Relaxed surfaces of CdCN2 (R-3m)

Miller indices refer to the conventional cell with roughly a = 3.5 Å, c = 14.6 Å. A slab's termination, or an adsorbate's site, needn't be the most stable one. Unless it was free, the lattice is the bulk crystal's, which may come from another functional.

A (01-12) slab (8 C, 8 Cd and 16 N atoms), relaxed in r2SCAN+rVV10 with the first 8 atoms held:
32
Lattice="3.5227 0 0 0 5.2601 0 0 0 35.0237" pbc="T T F"
N 1.761 2.04 15.63
Cd 0 0.542 16.105
C 1.761 3.172 16.105
N 1.761 4.304 16.58
N 0 0.86 18.444
C 0 1.992 18.919
Cd 1.761 4.622 18.919
N 0 3.124 19.393
N 0 0.347 7.315
C 0 1.512 7.668
Cd 1.761 4.216 7.755
N 0 2.698 8.038
N 1.761 4.393 10.085
C 1.761 0.281 10.514
Cd 0 2.902 10.461
N 1.761 1.431 10.939
N 0 3.22 12.825
Cd 1.761 1.734 13.296
C 0 4.355 13.293
N 0 0.231 13.759
N 1.761 4.933 21.264
C 1.761 0.809 21.731
Cd 0 3.43 21.727
N 1.761 1.944 22.198
N 0 3.733 24.084
C 0 4.883 24.51
Cd 1.761 2.262 24.563
N 0 0.771 24.939
N 1.761 2.466 26.986
Cd 0 0.948 27.268
C 1.761 3.652 27.355
N 1.761 4.817 27.709
